Relaxed surfaces of Sc3In2Se6 (C2/m)

Miller indices refer to the conventional cell with roughly a = 6.8 Å, b = 11.7 Å, c = 7.6 Å, beta = 107.4°. A slab's termination, or an adsorbate's site, needn't be the most stable one. Unless it was free, the lattice is the bulk crystal's, which may come from another functional.

A (001) slab (2 In, 3 Sc and 6 Se atoms), relaxed in RPBE:
11
Lattice="6.8927 0 0 -3.4464 5.9635 0 0 0 22.2693" pbc="T T F"
In -2.316 4.007 7.815
Se 5.733 2.005 9.588
Se 2.318 3.976 9.641
Se -1.161 5.95 9.64
Sc 0 0 11.135
Sc 3.492 2.012 11.137
Sc -0.045 3.952 11.133
Se 4.608 0.013 12.629
Se 1.128 1.987 12.628
Se -2.286 3.958 12.681
In -1.131 1.957 14.454

A (001) slab with N added as an adsorbate (2 In, 1 N, 3 Sc and 6 Se atoms), relaxed in RPBE with the first 7 atoms held:
12
Lattice="-3.4464 5.9635 0 -3.4464 -5.9635 0 0 0 22.2693" pbc="T T F"
In -2.316 4.007 6.565
Se -1.16 2.005 8.338
Se -4.608 -0.013 8.39
Se -4.575 3.976 8.391
Sc -3.492 -2.012 9.883
Sc 0 0 9.885
Sc -3.401 2.012 9.887
N -2.29 0.088 10.672
Se -2.309 -3.945 11.415
Se -5.726 -1.984 11.446
Se -2.203 -0.06 12.485
In -4.335 -3.564 13.378

A (001) slab (2 In, 3 Sc and 6 Se atoms), relaxed in RPBE with the first 7 atoms held:
11
Lattice="-3.4464 5.9635 0 -3.4464 -5.9635 0 0 0 22.2693" pbc="T T F"
In -2.316 4.007 6.565
Se -1.16 2.005 8.338
Se -4.608 -0.013 8.39
Se -4.575 3.976 8.391
Sc -3.492 -2.012 9.883
Sc 0 0 9.885
Sc -3.401 2.012 9.887
Se -2.311 -3.975 11.376
Se -5.732 -2.004 11.43
Se -2.282 0.015 11.38
In -4.564 -4.001 13.21

A (001) slab with C added as an adsorbate (1 C, 2 In, 3 Sc and 6 Se atoms), relaxed in RPBE with the first 7 atoms held:
12
Lattice="-3.4464 5.9635 0 -3.4464 -5.9635 0 0 0 22.2693" pbc="T T F"
In -2.316 4.007 6.565
Se -1.16 2.005 8.338
Se -4.608 -0.013 8.39
Se -4.575 3.976 8.391
Sc -3.492 -2.012 9.883
Sc 0 0 9.885
Sc -3.401 2.012 9.887
C -2.394 -0.057 10.959
Se -2.311 -3.987 11.409
Se -2.294 3.956 11.443
Se -2.187 -0.078 12.712
In -4.057 -3.132 13.531

A (001) slab with C added as an adsorbate (1 C, 2 In, 3 Sc and 6 Se atoms), relaxed in RPBE with the first 7 atoms held:
12
Lattice="-3.4464 5.9635 0 -3.4464 -5.9635 0 0 0 22.2693" pbc="T T F"
In -2.316 4.007 6.565
Se -1.16 2.005 8.338
Se -4.608 -0.013 8.39
Se -4.575 3.976 8.391
Sc -3.492 -2.012 9.883
Sc 0 0 9.885
Sc -3.401 2.012 9.887
C -5.7 -1.855 11.001
Se -2.328 -3.974 11.427
Se -2.319 0.009 11.412
Se -2.578 3.797 12.711
In -0.749 1.246 13.478

A (001) slab with In2 beyond the crystal's formula (6 In, 6 Sc and 12 Se atoms), relaxed in r2SCAN+rVV10:
24
Lattice="6.7218 0 0 -3.3609 5.8178 0 0 0 29.0693" pbc="T T F"
In 1.122 1.935 7.329
In -2.239 3.883 7.329
Se 2.233 0 9.202
Se -1.116 1.947 9.202
Se 2.245 3.87 9.202
Sc 0.006 0 10.807
Sc 3.361 1.952 10.808
Sc 0 3.865 10.808
Se 4.48 0 12.263
Se 1.124 1.937 12.276
Se -2.237 3.88 12.276
In 5.597 1.928 14.535
In 2.236 3.889 14.535
Se 6.713 0 16.806
Se 3.348 1.937 16.794
Se -0.012 3.88 16.794
Sc 4.466 0 18.262
Sc 1.112 1.952 18.261
Sc 4.472 3.865 18.261
Se 2.239 0 19.868
Se 5.588 1.947 19.868
Se 2.227 3.87 19.868
In 3.35 1.935 21.74
In -0.011 3.883 21.74

A (001) slab with In2 beyond the crystal's formula (10 In, 12 Sc and 24 Se atoms), relaxed in r2SCAN+rVV10:
46
Lattice="6.7188 0 0 0.0061 11.6408 0 0 0 29.0693" pbc="T T F"
In 4.472 0.019 7.554
In 4.415 4.005 7.579
In 1.137 9.573 7.572
Se 5.586 1.944 9.431
Se 5.604 5.823 9.446
Se 2.237 11.634 9.434
Se 2.247 3.875 9.491
Se 2.243 7.759 9.454
Se 5.6 9.718 9.457
Sc 6.704 0.011 11.001
Sc 3.358 1.961 10.988
Sc 0.004 3.912 10.964
Sc 3.385 5.815 10.955
Sc 0.021 7.733 10.964
Sc 3.324 9.681 10.981
Se 4.464 0.019 12.508
Se 1.097 1.928 12.51
Se 4.518 3.881 12.524
Se 1.11 5.842 12.514
Se 4.479 7.74 12.507
Se 1.126 9.702 12.503
In 2.224 0.003 14.538
In 5.587 1.934 14.539
In 5.619 5.834 14.53
In 2.264 7.765 14.531
Se 6.688 3.887 16.546
Se 0.009 0.028 16.563
Se 3.378 1.927 16.556
Se 3.391 5.841 16.56
Se 0.024 7.75 16.562
Se 3.368 9.707 16.566
Sc 4.467 0.035 18.105
Sc 1.102 1.953 18.114
Sc 4.484 3.856 18.105
Sc 1.129 5.807 18.081
Sc 4.503 7.757 18.069
Sc 1.17 9.728 18.088
Se 2.244 0.009 19.615
Se 5.602 1.946 19.623
Se 2.241 3.893 19.578
Se 5.62 5.825 19.639
Se 2.257 7.776 19.635
Se 5.613 9.691 19.613
In 0.072 3.763 21.49
In 0.015 7.749 21.516
In 3.357 9.836 21.498

A (001) slab with H added as an adsorbate (1 H, 2 In, 3 Sc and 6 Se atoms), relaxed in RPBE with the first 7 atoms held:
12
Lattice="-3.4464 5.9635 0 -3.4464 -5.9635 0 0 0 22.2693" pbc="T T F"
In -2.316 4.007 6.565
Se -1.16 2.005 8.338
Se -4.608 -0.013 8.39
Se -4.575 3.976 8.391
Sc -3.492 -2.012 9.883
Sc 0 0 9.885
Sc -3.401 2.012 9.887
Se -2.259 -0.008 11.423
Se -5.708 -1.966 11.454
Se -5.582 2.071 11.804
H -5.697 0.565 11.899
In -1.532 1.977 13.498

A (001) slab with O added as an adsorbate (2 In, 1 O, 3 Sc and 6 Se atoms), relaxed in RPBE with the first 7 atoms held:
12
Lattice="-3.4464 5.9635 0 -3.4464 -5.9635 0 0 0 22.2693" pbc="T T F"
In -2.316 4.007 6.565
Se -1.16 2.005 8.338
Se -4.608 -0.013 8.39
Se -4.575 3.976 8.391
Sc -3.492 -2.012 9.883
Sc 0 0 9.885
Sc -3.401 2.012 9.887
O -2.921 0.014 10.661
Se -5.689 2 11.369
Se -5.678 -2.093 11.484
Se -1.685 -0.313 12.039
In -4.289 -3.77 13.314

A (001) slab with O added as an adsorbate (2 In, 1 O, 3 Sc and 6 Se atoms), relaxed in RPBE with the first 7 atoms held:
12
Lattice="-3.4464 5.9635 0 -3.4464 -5.9635 0 0 0 22.2693" pbc="T T F"
In -2.316 4.007 6.565
Se -1.16 2.005 8.338
Se -4.608 -0.013 8.39
Se -4.575 3.976 8.391
Sc -3.492 -2.012 9.883
Sc 0 0 9.885
Sc -3.401 2.012 9.887
Se -2.249 -0.189 11.345
Se -2.399 -4.02 11.415
O -2.624 2.803 11.577
Se -5.487 -1.399 11.748
In -1.276 1.688 13.293

A (131) slab (8 In, 12 Sc and 24 Se atoms), relaxed in r2SCAN+rVV10:
44
Lattice="9.2343 0 0 4.3558 10.5692 0 0 0 23.6959" pbc="T T F"
In 7.213 3.377 7.166
In 13.186 10.382 7.171
Se 5.863 0.556 7.383
Se 4.279 4.109 7.56
Se 11.904 7.65 7.588
Se 10.235 2.592 7.77
Se 8.584 6.12 7.775
Se 6.939 9.615 7.801
Sc 3.517 1.546 7.925
Sc 9.434 8.691 7.913
Sc 11.041 5.13 7.976
In 4.717 4.247 10.253
In 12.271 7.885 10.269
Sc 10.054 2.506 10.442
Sc 8.454 6.053 10.445
Sc 6.802 9.57 10.428
Se 3.381 1.617 10.535
Se 7.549 3.535 10.501
Se 9.423 8.59 10.535
Se 13.53 10.503 10.465
Se 11.078 5.125 10.568
Se 5.861 6.99 10.552
Se 6.582 0.914 13.128
Se 6.92 9.618 13.144
Se 10.11 2.504 13.195
Se 5.044 4.422 13.161
Se 8.486 6.105 13.231
Se 3.358 8.018 13.161
Sc 7.606 3.533 13.253
Sc 5.979 7.038 13.267
Sc 13.562 10.555 13.251
In 3.709 1.793 13.443
In 9.745 8.723 13.427
Sc 6.619 0.91 15.72
Sc 4.908 4.493 15.771
Sc 3.347 7.917 15.783
Se 7.425 3.447 15.926
Se 5.842 6.993 15.895
Se 13.431 10.489 15.921
Se 4.146 1.931 16.136
Se 10.112 8.958 16.108
Se 2.563 5.483 16.313
In 1.212 2.662 16.529
In 8.83 6.227 16.525

A (130) slab (16 In, 24 Sc and 48 Se atoms), relaxed in r2SCAN+rVV10:
88
Lattice="11.6408 0 0 -3.8972 14.3466 0 0 0 28.1819" pbc="T T F"
In 6.211 2.481 7.177
In 7.577 10.129 7.332
Se 7.704 4.759 7.783
Se 5.818 12.231 7.969
Se -2.002 12.049 8.154
Se 1.948 12.028 8.162
Se 3.933 4.126 8.323
Se -0.012 4.178 8.267
Sc 5.837 5.839 9.235
Sc 9.655 5.766 9.223
Sc 3.854 13.413 9.204
Sc 1.926 5.696 9.341
Sc 0.02 13.323 9.262
Sc 7.705 13.408 9.251
Se -0.003 7.472 9.9
Se 3.831 7.484 9.887
Se 5.762 0.842 9.972
Se 1.948 0.909 10.022
Se 9.734 0.883 9.996
Se 7.775 7.565 9.977
In 2.032 10.062 10.39
In -0.086 2.805 10.517
In -1.915 10.003 10.598
In 3.942 2.8 10.676
Se 5.799 4.728 11.624
Se 9.717 4.712 11.625
Se -0.026 12.266 11.627
Se 3.887 12.334 11.551
Se 7.765 12.289 11.601
Se 1.919 4.606 11.714
Sc -0.024 6.528 12.419
Sc 3.881 6.53 12.417
Sc 7.761 6.595 12.433
Sc 1.921 13.932 12.454
Sc -1.96 13.952 12.478
Sc 5.831 13.969 12.45
Se -0.014 1.369 13.248
Se 3.926 1.355 13.241
Se 1.928 8.097 13.271
Se -1.924 8.17 13.282
Se 5.793 8.164 13.287
Se 7.754 1.307 13.351
In 3.809 10.468 14.038
In 5.826 3.342 14.101
In 9.689 3.305 14.081
In 7.809 10.526 14.144
Se 7.76 5.34 14.831
Se -0.053 5.292 14.941
Se 3.888 5.278 14.934
Se 1.901 12.823 14.899
Se 5.825 12.83 14.895
Se -1.952 12.896 14.911
Sc 7.754 0.052 15.749
Sc 1.936 7.042 15.703
Sc 5.786 7.024 15.732
Sc 9.696 7.061 15.728
Sc -0.008 0.117 15.765
Sc 3.898 0.119 15.763
Se 1.955 2.041 16.468
Se 5.798 1.934 16.557
Se 9.716 1.919 16.558
Se 0.002 8.728 16.555
Se 3.852 8.705 16.581
Se 7.731 8.66 16.631
In -0.069 3.847 17.506
In 1.891 10.99 17.584
In 3.96 3.842 17.665
In -2.055 10.932 17.791
Se 1.926 5.737 18.16
Se 5.78 5.764 18.186
Se 9.752 5.805 18.21
Se 3.842 13.429 18.205
Se -0.021 13.521 18.282
Se 7.786 13.509 18.295
Sc 1.947 0.951 18.841
Sc 9.677 0.807 18.947
Sc 3.912 7.585 18.931
Sc -0.044 7.67 18.92
Sc 5.859 0.88 18.958
Sc 7.763 7.58 18.977
Se -0.059 2.521 19.859
Se 3.886 2.469 19.915
Se 1.979 8.944 20.028
Se -1.971 8.965 20.02
Se 5.799 8.763 20.212
Se 7.81 1.888 20.398
In 4.04 10.864 20.85
In 9.303 4.166 21.005

A (10-1) slab (8 In, 12 Sc and 24 Se atoms), relaxed in r2SCAN+rVV10:
44
Lattice="8.3781 0 0 0 11.6355 0 0 0 23.7452" pbc="T T F"
In 2.247 1.954 7.186
In 2.247 9.681 7.186
Se 4.641 0 7.367
Se 4.552 3.892 7.596
Se 4.552 7.744 7.596
Se 8.213 0 7.828
Se 8.199 3.865 7.795
Se 8.199 7.77 7.795
Sc 6.333 1.913 7.945
Sc 6.333 9.723 7.945
Sc 6.417 5.818 7.982
In 4.115 3.815 10.285
In 4.115 7.821 10.285
Sc 0.02 0 10.456
Se 1.871 1.974 10.499
Sc 8.352 3.866 10.463
Sc 8.352 7.769 10.463
Se 1.871 9.661 10.499
Se 6.411 1.974 10.56
Se 1.912 5.818 10.589
Se 6.357 5.818 10.581
Se 6.411 9.662 10.56
Se 3.815 0 13.164
Se 8.26 0 13.156
Se 3.761 3.844 13.186
Se 8.301 3.844 13.246
Se 3.761 7.792 13.186
Se 8.301 7.792 13.246
Sc 1.82 1.952 13.282
Sc 1.775 5.818 13.289
Sc 1.82 9.684 13.282
In 6.057 2.003 13.461
In 6.057 9.633 13.461
Sc 3.755 0 15.763
Sc 3.839 3.905 15.8
Sc 3.839 7.73 15.8
Se 1.959 5.818 15.917
Se 1.973 1.952 15.95
Se 1.973 9.683 15.95
Se 5.62 1.926 16.149
Se 5.62 9.71 16.149
Se 5.531 5.818 16.379
In 7.925 3.864 16.559
In 7.925 7.772 16.559

A (31-2) slab (10 In, 15 Sc and 30 Se atoms), relaxed in r2SCAN+rVV10:
55
Lattice="9.2343 0 0 1.357 14.2736 0 0 0 25.1882" pbc="T T F"
Se 8.086 14.056 7.491
In 8.949 5.57 7.754
Se 7.864 9.058 7.806
Se 9.27 2.62 8.088
Sc 8.25 11.556 8.147
In 1.586 8.672 8.363
Se 2.507 5.46 8.577
Sc 9.14 0.074 8.684
Se 1.492 11.671 8.75
Sc 2.344 2.941 9.288
Se 2.55 0.254 9.363
Se 4.596 8.591 9.582
In 5.387 0.228 9.863
Se 4.954 3.171 10.047
Sc 4.643 5.941 9.968
Sc 7.166 8.829 10.324
Se 7.206 11.652 10.507
Se 7.253 6.162 10.572
In 7.943 3.19 10.693
Se 8.325 0.19 11.148
Se 9.86 9.036 11.33
Sc 9.839 11.735 11.324
Se 1.527 3.023 11.76
Sc 1.685 0.346 11.95
In 3.444 8.951 11.971
Se 3.167 11.853 12.244
Se 3.862 6.051 12.461
Sc 4.07 3.303 12.594
Se 4.278 0.554 12.727
Se 6.33 9.025 12.945
Sc 6.455 6.26 13.238
In 6.052 11.927 13.217
Se 6.612 3.582 13.428
Sc 8.892 9.144 13.864
Se 8.871 11.842 13.859
Se 9.049 6.416 14.04
In 9.431 3.415 14.495
Se 0.887 0.443 14.616
Se 2.291 9.227 14.681
Sc 2.331 12.05 14.864
Se 3.185 3.434 15.141
Sc 3.496 0.664 15.22
In 2.752 6.377 15.325
Se 4.901 12.288 15.606
Se 5.589 6.351 15.825
Sc 5.796 3.664 15.9
Se 8.004 9.208 16.438
Sc 8.234 6.531 16.504
Se 5.632 1.145 16.612
In 7.911 12.207 16.825
Sc 1.246 9.322 17.041
Se 8.104 3.985 17.1
In 8.424 1.035 17.434
Se 1.632 11.82 17.383
Se 1.411 6.822 17.698

A (110) slab (4 In, 6 Sc and 12 Se atoms), relaxed in r2SCAN+rVV10:
22
Lattice="6.7188 0 0 -1.1254 7.3476 0 0 0 25.0668" pbc="T T F"
Se 0.12 7.006 7.37
In 1.11 4.422 8.183
Sc 3.321 0.73 8.392
Se 5.422 2.259 8.354
Se 3.401 6.023 9.381
Sc 0.032 0.239 9.645
Se 2.194 1.66 10.488
In 4.538 3.44 10.651
Se -0.048 5.478 11.018
Sc 2.211 6.838 11.714
Se 5.525 1.057 12.09
Se 3.431 4.748 12.976
Sc 5.62 6.314 13.353
Se 2.285 0.327 14.049
In 4.418 2.364 14.416
Se 0.043 4.144 14.579
Sc 2.205 5.565 15.422
Se 4.43 7.129 15.686
Se 3.534 3.545 16.713
Sc 5.635 5.074 16.675
In 1.127 1.382 16.884
Se 0.991 6.146 17.697

A (241) slab (12 In, 18 Sc and 36 Se atoms), relaxed in r2SCAN+rVV10:
66
Lattice="9.2343 0 0 0.2861 15.3637 0 0 0 26.0881" pbc="T T F"
In 8.645 12.497 7.531
Se 0.874 15.088 7.52
Se 5.512 13.085 7.83
In 0.611 8.61 8.134
Se 6.983 9.397 8.119
Sc 3.031 13.874 8.143
Se 2.19 11.463 8.26
Sc 4.74 10.523 8.57
Se 8.504 5.956 8.846
Se 3.663 8.108 8.822
In 3.909 1.923 9.037
Sc 6.106 7.104 9.035
Se 5.209 4.5 9.364
Se 1.012 2.647 9.692
Sc 7.688 3.622 9.737
Se 6.836 1.006 10.038
Sc 0.185 0.117 10.073
In 5.876 13.726 10.447
Se 3.018 14.456 10.634
Se 8.733 13.01 10.679
Sc 1.985 11.919 10.928
Se 4.583 11.057 11.131
Se 1.071 9.437 11.332
Sc 3.549 8.442 11.437
In 8.953 6.769 11.556
Se 6.086 7.451 11.621
Se 2.591 5.931 11.987
Sc 5.132 4.981 12.054
In 1.398 3.215 12.248
Se 7.72 4.038 12.294
Se 4.209 2.49 12.488
Sc 6.736 1.498 12.714
Se 0.072 0.648 12.871
Se 6.188 14.282 13.217
Sc 8.758 13.432 13.374
Se 2.051 12.439 13.6
Se 7.774 10.892 13.794
In 4.861 11.715 13.84
Sc 1.127 9.948 14.034
Se 3.669 8.999 14.101
Se 0.174 7.479 14.467
In 6.541 8.161 14.532
Sc 2.711 6.488 14.651
Se 5.188 5.493 14.756
Se 1.677 3.873 14.957
Sc 4.275 3.01 15.16
Se 6.761 1.92 15.409
Se 3.242 0.474 15.454
In 0.383 1.204 15.641
Se 8.658 13.924 16.05
Sc 6.074 14.813 16.015
Sc 7.806 11.308 16.351
Se 5.247 12.283 16.397
Se 1.051 10.43 16.724
Sc 0.153 7.825 17.053
In 2.351 13.006 17.052
Se 6.99 8.974 17.242
Se 2.596 6.822 17.266
Sc 1.52 4.407 17.518
Se 4.069 3.466 17.829
Sc 3.228 1.055 17.945
Se 8.511 5.533 17.969
In 5.648 6.32 17.954
Se 0.748 1.844 18.258
In 6.849 2.433 18.558
Se 5.672 15.205 18.568

A (20-1) slab (8 In, 12 Sc and 24 Se atoms), relaxed in r2SCAN+rVV10:
44
Lattice="9.2343 0 0 -1.9038 9.036 0 0 0 28.1812" pbc="T T F"
In 8.064 2.966 7.26
Se 8.872 0.344 7.817
Se 1.54 3.67 8.294
Se 3.985 6.746 8.295
Sc 6.397 7.252 9.221
Sc 1.616 1.213 9.251
Sc 3.947 4.303 9.311
Se 4.165 1.605 9.929
Se 6.592 4.667 9.884
Se -0.099 7.578 10.039
In 2.779 7.855 10.498
In 0.254 4.717 10.656
Se 0.695 1.899 11.592
Se 3.088 5 11.648
Se 5.58 7.969 11.584
Sc 3.236 2.335 12.445
Sc 5.714 5.385 12.44
Sc -1.043 8.339 12.465
Se 5.722 2.853 13.294
Se -1.024 5.78 13.283
Se 1.477 8.835 13.267
In -0.557 2.92 14.093
In 4.341 8.993 14.089
Se 9.199 0.025 14.888
Se 2.307 3.079 14.915
Se 4.808 6.133 14.898
Sc 2.452 0.542 15.737
Sc 4.826 3.574 15.716
Sc 7.304 6.528 15.741
Se 0.696 6.914 16.534
Se 4.993 0.978 16.589
Se 7.438 3.945 16.597
In 3.53 7.196 17.525
In 1.004 4.058 17.683
Se 3.882 4.335 18.142
Se 1.522 1.273 18.252
Se 6.426 7.246 18.298
Sc 4.071 1.664 18.93
Sc -0.163 7.611 18.87
Sc 6.621 4.661 18.96
Se -0.201 5.168 19.886
Se 2.243 8.244 19.887
Se 6.05 2.533 20.364
In 4.954 8.947 20.921
